Relaxed structures from a DFT study of CH3CH2CH adsorbed on Si-terminated tetragonal MoSi2(112)

They can include metastable forms and reference structures, such as a clean host or a free molecule. Learned potentials proposed many of the starting structures, and made any amorphous part.

A slab (C3H6Mo24Si60), relaxed in rev-vdW-DF2 with the first 48 atoms held:
93
Lattice="12.8556 0 0 -3.222 9.6417 0 0 0 25" pbc="T T F"
Si 3.178 3.18 6
Si 9.606 3.18 6
Si -0.039 6.394 6
Si 6.389 6.394 6
Si 3.172 9.608 6
Si 9.6 9.608 6
Si 5.609 2.397 6.673
Si 12.036 2.397 6.673
Si 2.392 5.611 6.673
Si 8.82 5.611 6.673
Si -0.825 8.825 6.673
Si 5.603 8.825 6.673
Mo 1.581 1.583 7.321
Mo 8.009 1.583 7.321
Mo 4.793 4.797 7.321
Mo 11.22 4.797 7.321
Mo 1.576 8.011 7.321
Mo 8.004 8.011 7.321
Si 3.982 0.769 7.968
Si 10.41 0.769 7.968
Si 0.765 3.983 7.968
Si 7.193 3.983 7.968
Si 3.977 7.197 7.968
Si 10.404 7.197 7.968
Si 3.196 3.199 8.641
Si 9.624 3.199 8.641
Si -0.02 6.413 8.641
Si 6.407 6.413 8.641
Si 3.191 9.627 8.641
Si 9.619 9.627 8.641
Mo 5.597 2.385 9.289
Mo 12.024 2.385 9.289
Mo 2.38 5.599 9.289
Mo 8.808 5.599 9.289
Mo -0.836 8.813 9.289
Mo 5.591 8.813 9.289
Si 1.57 1.571 9.937
Si 7.997 1.571 9.937
Si 4.781 4.785 9.937
Si 11.209 4.785 9.937
Si 1.564 7.999 9.937
Si 7.992 7.999 9.937
Si 4 0.787 10.609
Si 10.428 0.787 10.609
Si 0.784 4.001 10.609
Si 7.212 4.001 10.609
Si 3.995 7.215 10.609
Si 10.423 7.215 10.609
Mo 3.185 3.191 11.262
Mo 9.615 3.19 11.268
Mo -0.03 6.404 11.262
Mo 6.394 6.406 11.262
Mo 3.185 9.615 11.265
Mo 9.603 9.62 11.262
Si 5.623 2.394 11.85
Si 2.398 5.606 11.845
Si -0.817 8.825 11.85
Si 12.04 2.386 11.851
Si 8.819 5.62 11.85
Si 5.62 8.829 11.875
Si 1.568 1.599 12.726
Si 8.003 1.583 12.736
Si 4.777 4.809 12.725
Si 11.205 4.82 12.715
Si 1.557 8.021 12.718
Si 7.978 8.024 12.755
Mo 4.023 0.816 13.169
Mo 10.458 0.821 13.224
Mo 0.812 4.033 13.175
Mo 7.234 4.026 13.171
Mo -2.409 7.24 13.166
Mo 4.015 7.228 13.165
Si 6.333 0.022 13.846
Si 12.8 0.012 13.843
Si 3.136 3.229 13.857
Si 9.569 3.237 13.854
Si -0.077 6.446 13.862
Si 6.366 6.442 13.858
Si 5.476 2.669 14.325
Si 11.921 2.684 14.307
Si 8.736 5.824 14.333
Si 2.281 5.871 14.317
Si -0.932 9.068 14.331
Si 5.359 9.031 14.381
C 9.749 0.237 15.473
H 9.285 1.13 15.921
H 7.976 8.337 15.928
C 7.472 9.18 16.432
H 11.495 0.242 16.73
H 5.998 7.913 17.416
C 6.756 8.666 17.685
H 6.242 9.485 18.212
H 7.467 8.203 18.386

A slab (C3H6Mo24Si60), relaxed in rev-vdW-DF2 with the first 48 atoms held:
93
Lattice="12.8556 0 0 -3.222 9.6417 0 0 0 25" pbc="T T F"
Si 3.178 3.18 6
Si 9.606 3.18 6
Si -0.039 6.394 6
Si 6.389 6.394 6
Si 3.172 9.608 6
Si 9.6 9.608 6
Si 5.609 2.397 6.673
Si 12.036 2.397 6.673
Si 2.392 5.611 6.673
Si 8.82 5.611 6.673
Si -0.825 8.825 6.673
Si 5.603 8.825 6.673
Mo 1.581 1.583 7.321
Mo 8.009 1.583 7.321
Mo 4.793 4.797 7.321
Mo 11.22 4.797 7.321
Mo 1.576 8.011 7.321
Mo 8.004 8.011 7.321
Si 3.982 0.769 7.968
Si 10.41 0.769 7.968
Si 0.765 3.983 7.968
Si 7.193 3.983 7.968
Si 3.977 7.197 7.968
Si 10.404 7.197 7.968
Si 3.196 3.199 8.641
Si 9.624 3.199 8.641
Si -0.02 6.413 8.641
Si 6.407 6.413 8.641
Si 3.191 9.627 8.641
Si 9.619 9.627 8.641
Mo 5.597 2.385 9.289
Mo 12.024 2.385 9.289
Mo 2.38 5.599 9.289
Mo 8.808 5.599 9.289
Mo -0.836 8.813 9.289
Mo 5.591 8.813 9.289
Si 1.57 1.571 9.937
Si 7.997 1.571 9.937
Si 4.781 4.785 9.937
Si 11.209 4.785 9.937
Si 1.564 7.999 9.937
Si 7.992 7.999 9.937
Si 4 0.787 10.609
Si 10.428 0.787 10.609
Si 0.784 4.001 10.609
Si 7.212 4.001 10.609
Si 3.995 7.215 10.609
Si 10.423 7.215 10.609
Mo 3.206 3.21 11.33
Mo 9.617 3.184 11.261
Mo -0.034 6.4 11.261
Mo 6.396 6.409 11.258
Mo 3.191 9.618 11.277
Mo 9.603 9.62 11.259
Si 8.826 5.615 11.844
Si 5.605 8.825 11.849
Si 5.601 2.398 11.889
Si 12.042 2.392 11.852
Si 2.397 5.608 11.852
Si -0.833 8.819 11.855
Si 1.555 1.572 12.724
Si 8.019 1.587 12.702
Si 4.816 4.841 12.651
Si 11.21 4.795 12.723
Si 1.548 8.015 12.717
Si 7.994 8.013 12.726
Mo 4.002 0.772 13.119
Mo 10.443 0.809 13.174
Mo 0.815 4.025 13.183
Mo 7.241 4.02 13.156
Mo 4.008 7.244 13.172
Mo 10.436 7.236 13.176
Si 6.377 6.403 13.85
Si 6.375 0.002 13.871
Si 12.795 0.001 13.862
Si 9.582 3.207 13.858
Si -0.098 6.445 13.855
Si 3.1 3.096 13.954
Si 11.968 2.587 14.337
Si 8.782 5.732 14.32
Si 2.225 5.894 14.303
Si 5.629 8.892 14.33
Si -0.902 9.04 14.347
Si 5.709 2.416 14.388
C 4.298 3.074 15.512
H 5.014 5.078 15.873
H 3.878 2.211 16.063
C 4.533 4.258 16.434
H 3.56 4.659 16.777
H 6.39 3.534 17.304
C 5.398 3.881 17.636
H 4.937 3.071 18.222
H 5.547 4.742 18.304

A slab (C3H6Mo24Si60), relaxed in rev-vdW-DF2 with the first 48 atoms held:
93
Lattice="12.8556 0 0 -3.222 9.6417 0 0 0 25" pbc="T T F"
Si 3.178 3.18 6
Si 9.606 3.18 6
Si -0.039 6.394 6
Si 6.389 6.394 6
Si 3.172 9.608 6
Si 9.6 9.608 6
Si 5.609 2.397 6.673
Si 12.036 2.397 6.673
Si 2.392 5.611 6.673
Si 8.82 5.611 6.673
Si -0.825 8.825 6.673
Si 5.603 8.825 6.673
Mo 1.581 1.583 7.321
Mo 8.009 1.583 7.321
Mo 4.793 4.797 7.321
Mo 11.22 4.797 7.321
Mo 1.576 8.011 7.321
Mo 8.004 8.011 7.321
Si 3.982 0.769 7.968
Si 10.41 0.769 7.968
Si 0.765 3.983 7.968
Si 7.193 3.983 7.968
Si 3.977 7.197 7.968
Si 10.404 7.197 7.968
Si 3.196 3.199 8.641
Si 9.624 3.199 8.641
Si -0.02 6.413 8.641
Si 6.407 6.413 8.641
Si 3.191 9.627 8.641
Si 9.619 9.627 8.641
Mo 5.597 2.385 9.289
Mo 12.024 2.385 9.289
Mo 2.38 5.599 9.289
Mo 8.808 5.599 9.289
Mo -0.836 8.813 9.289
Mo 5.591 8.813 9.289
Si 1.57 1.571 9.937
Si 7.997 1.571 9.937
Si 4.781 4.785 9.937
Si 11.209 4.785 9.937
Si 1.564 7.999 9.937
Si 7.992 7.999 9.937
Si 4 0.787 10.609
Si 10.428 0.787 10.609
Si 0.784 4.001 10.609
Si 7.212 4.001 10.609
Si 3.995 7.215 10.609
Si 10.423 7.215 10.609
Mo 3.185 3.195 11.258
Mo 9.611 3.187 11.261
Mo -0.02 6.404 11.276
Mo 6.392 6.406 11.259
Mo 3.184 9.611 11.261
Mo 9.629 9.637 11.33
Si 5.615 2.401 11.844
Si 2.392 5.612 11.849
Si 12.042 2.394 11.852
Si 8.811 5.605 11.855
Si -0.832 8.826 11.889
Si 5.609 8.82 11.853
Si 1.605 1.627 12.651
Si 8 1.579 12.723
Si 4.784 4.798 12.726
Si 11.193 4.8 12.717
Si 1.587 8.015 12.704
Si 7.978 7.999 12.725
Mo 10.423 7.198 13.118
Mo 4.03 0.807 13.156
Mo 10.46 0.811 13.183
Mo 0.797 4.03 13.171
Mo 7.224 4.021 13.177
Mo 4.01 7.237 13.174
Si 3.17 3.186 13.85
Si 9.549 3.23 13.854
Si -0.058 6.427 13.87
Si 6.366 6.428 13.862
Si 3.154 9.633 13.857
Si 9.524 9.525 13.952
Si 5.584 2.502 14.321
Si 11.873 2.676 14.304
Si 2.434 5.66 14.331
Si 8.751 5.817 14.349
Si 5.545 9.002 14.338
Si -0.719 8.837 14.387
C -2.133 9.492 15.509
H 1.801 1.855 15.879
H -2.556 8.628 16.057
C 1.321 1.031 16.436
H 0.347 1.428 16.782
H 3.18 0.302 17.301
C 2.189 0.65 17.637
H -1.495 9.481 18.221
H 2.341 1.509 18.306

A slab (C3H6Mo24Si60), relaxed in rev-vdW-DF2 with the first 48 atoms held:
93
Lattice="12.8556 0 0 -3.222 9.6417 0 0 0 25" pbc="T T F"
Si 3.178 3.18 6
Si 9.606 3.18 6
Si -0.039 6.394 6
Si 6.389 6.394 6
Si 3.172 9.608 6
Si 9.6 9.608 6
Si 5.609 2.397 6.673
Si 12.036 2.397 6.673
Si 2.392 5.611 6.673
Si 8.82 5.611 6.673
Si -0.825 8.825 6.673
Si 5.603 8.825 6.673
Mo 1.581 1.583 7.321
Mo 8.009 1.583 7.321
Mo 4.793 4.797 7.321
Mo 11.22 4.797 7.321
Mo 1.576 8.011 7.321
Mo 8.004 8.011 7.321
Si 3.982 0.769 7.968
Si 10.41 0.769 7.968
Si 0.765 3.983 7.968
Si 7.193 3.983 7.968
Si 3.977 7.197 7.968
Si 10.404 7.197 7.968
Si 3.196 3.199 8.641
Si 9.624 3.199 8.641
Si -0.02 6.413 8.641
Si 6.407 6.413 8.641
Si 3.191 9.627 8.641
Si 9.619 9.627 8.641
Mo 5.597 2.385 9.289
Mo 12.024 2.385 9.289
Mo 2.38 5.599 9.289
Mo 8.808 5.599 9.289
Mo -0.836 8.813 9.289
Mo 5.591 8.813 9.289
Si 1.57 1.571 9.937
Si 7.997 1.571 9.937
Si 4.781 4.785 9.937
Si 11.209 4.785 9.937
Si 1.564 7.999 9.937
Si 7.992 7.999 9.937
Si 4 0.787 10.609
Si 10.428 0.787 10.609
Si 0.784 4.001 10.609
Si 7.212 4.001 10.609
Si 3.995 7.215 10.609
Si 10.423 7.215 10.609
Mo 3.189 3.184 11.261
Mo 9.633 3.209 11.333
Mo -0.032 6.408 11.26
Mo 6.394 6.401 11.262
Mo 3.175 9.62 11.259
Mo 9.618 9.617 11.276
Si 2.399 5.615 11.844
Si 8.827 5.606 11.847
Si -0.822 8.825 11.848
Si 5.614 2.391 11.853
Si 12.029 2.399 11.887
Si 5.594 8.819 11.855
Si 1.59 1.588 12.703
Si 7.982 1.574 12.723
Si -1.613 4.838 12.656
Si 4.78 4.795 12.721
Si 1.565 8.014 12.726
Si 7.975 8.02 12.714
Mo 10.431 0.774 13.12
Mo 4.015 0.81 13.175
Mo 0.813 4.021 13.157
Mo 7.241 4.024 13.18
Mo -2.418 7.245 13.171
Mo 4.008 7.237 13.176
Si 6.365 0.003 13.862
Si 12.802 0.005 13.871
Si 3.153 3.209 13.858
Si -0.053 6.403 13.852
Si 6.323 6.444 13.857
Si 9.52 3.092 13.972
Si 5.536 2.595 14.337
Si 2.349 5.739 14.319
Si 8.645 5.904 14.285
Si -0.806 8.9 14.329
Si 5.521 9.047 14.347
Si -0.726 2.428 14.385
C 10.727 3.051 15.53
H -1.718 5.142 15.921
H 10.322 2.166 16.057
C 10.927 4.22 16.489
H 8.802 4.605 16.842
H -1.028 4.028 17.101
C 9.728 4.434 17.415
H 9.559 3.551 18.05
H 9.884 5.303 18.072

A slab (C3H6Mo24Si60), relaxed in rev-vdW-DF2 with the first 48 atoms held:
93
Lattice="12.8556 0 0 -3.222 9.6417 0 0 0 25" pbc="T T F"
Si 3.178 3.18 6
Si 9.606 3.18 6
Si -0.039 6.394 6
Si 6.389 6.394 6
Si 3.172 9.608 6
Si 9.6 9.608 6
Si 5.609 2.397 6.673
Si 12.036 2.397 6.673
Si 2.392 5.611 6.673
Si 8.82 5.611 6.673
Si -0.825 8.825 6.673
Si 5.603 8.825 6.673
Mo 1.581 1.583 7.321
Mo 8.009 1.583 7.321
Mo 4.793 4.797 7.321
Mo 11.22 4.797 7.321
Mo 1.576 8.011 7.321
Mo 8.004 8.011 7.321
Si 3.982 0.769 7.968
Si 10.41 0.769 7.968
Si 0.765 3.983 7.968
Si 7.193 3.983 7.968
Si 3.977 7.197 7.968
Si 10.404 7.197 7.968
Si 3.196 3.199 8.641
Si 9.624 3.199 8.641
Si -0.02 6.413 8.641
Si 6.407 6.413 8.641
Si 3.191 9.627 8.641
Si 9.619 9.627 8.641
Mo 5.597 2.385 9.289
Mo 12.024 2.385 9.289
Mo 2.38 5.599 9.289
Mo 8.808 5.599 9.289
Mo -0.836 8.813 9.289
Mo 5.591 8.813 9.289
Si 1.57 1.571 9.937
Si 7.997 1.571 9.937
Si 4.781 4.785 9.937
Si 11.209 4.785 9.937
Si 1.564 7.999 9.937
Si 7.992 7.999 9.937
Si 4 0.787 10.609
Si 10.428 0.787 10.609
Si 0.784 4.001 10.609
Si 7.212 4.001 10.609
Si 3.995 7.215 10.609
Si 10.423 7.215 10.609
Mo 3.188 3.188 11.262
Mo 9.617 3.184 11.264
Mo -0.029 6.401 11.262
Mo 6.399 6.407 11.271
Mo 3.184 9.613 11.258
Mo 9.607 9.618 11.268
Si 12.024 2.401 11.849
Si 2.387 5.616 11.845
Si -0.822 8.829 11.849
Si 5.615 2.399 11.851
Si 8.817 5.624 11.852
Si 5.607 8.839 11.877
Si 1.607 1.571 12.713
Si 8.023 1.556 12.731
Si 4.803 4.774 12.715
Si 11.239 4.783 12.722
Si 1.585 7.995 12.73
Si 8.005 8.002 12.738
Mo 4.029 0.81 13.169
Mo 10.458 0.818 13.226
Mo 0.815 4.03 13.174
Mo 7.243 4.019 13.172
Mo -2.407 7.237 13.167
Mo 4.011 7.233 13.162
Si 9.658 3.141 13.847
Si 3.231 3.145 13.862
Si 6.444 6.314 13.858
Si 0.006 6.363 13.861
Si 3.216 9.567 13.854
Si 9.657 9.563 13.854
Si -0.514 2.27 14.302
Si 5.857 2.279 14.331
Si 2.645 5.505 14.316
Si 9.118 5.462 14.33
Si -0.589 8.723 14.327
Si 5.839 8.55 14.374
C 9.777 0.169 15.457
H 9.031 0.894 15.816
H 8.318 8.738 16.115
C 7.594 9.475 16.511
H 11.406 0.739 16.753
H 6.425 7.986 17.589
C 6.964 8.925 17.793
H 6.241 9.64 18.216
H 7.729 8.722 18.557
